Relaxed surfaces of RaAu (Cmcm)

Miller indices refer to the conventional cell with roughly a = 4.7 Å, b = 12.6 Å, c = 5.1 Å. A slab's termination, or an adsorbate's site, needn't be the most stable one. Unless it was free, the lattice is the bulk crystal's, which may come from another functional.

A (010) slab (6 Au and 6 Ra atoms), relaxed in r2SCAN:
12
Lattice="4.6186 0 0 0 5.0235 0 0 0 31.8568" pbc="T T F"
Ra 0 1.256 7.896
Au 2.309 3.768 8.825
Au 2.309 1.256 10.577
Ra 0 3.768 11.36
Ra 2.309 1.256 14.227
Au 0 3.768 14.942
Au 0 1.256 16.915
Ra 2.309 3.768 17.63
Ra 0 1.256 20.496
Au 2.309 3.768 21.28
Au 2.309 1.256 23.032
Ra 0 3.768 23.961

A (150) slab (14 Au and 14 Ra atoms), relaxed in r2SCAN with the first 12 atoms held:
28
Lattice="5.0235 0 0 0 13.1402 0 0 0 30.885" pbc="T T F"
Au 1.256 1.557 12.369
Ra 3.768 12.331 12.85
Ra 1.256 4.868 13.626
Au 3.768 2.501 14.106
Au 1.256 10.639 14.574
Ra 3.768 8.272 15.055
Ra 1.256 0.809 15.83
Au 3.768 11.583 16.311
Au 1.256 6.581 16.779
Ra 3.768 4.214 17.26
Ra 1.256 9.891 18.035
Au 3.768 7.524 18.516
Ra 3.768 7.255 8.409
Au 1.256 9.471 8.359
Ra 1.256 12.694 9.076
Au 3.768 10.512 9.798
Au 1.256 5.714 10.314
Ra 3.768 3.243 10.624
Ra 1.256 8.896 11.542
Au 3.768 6.534 11.878
Au 1.256 2.548 19.007
Ra 3.768 0.186 19.343
Ra 1.256 5.839 20.261
Au 3.768 3.368 20.571
Au 1.256 11.71 21.087
Ra 3.768 9.528 21.809
Ra 1.256 1.827 22.476
Au 3.768 12.751 22.526
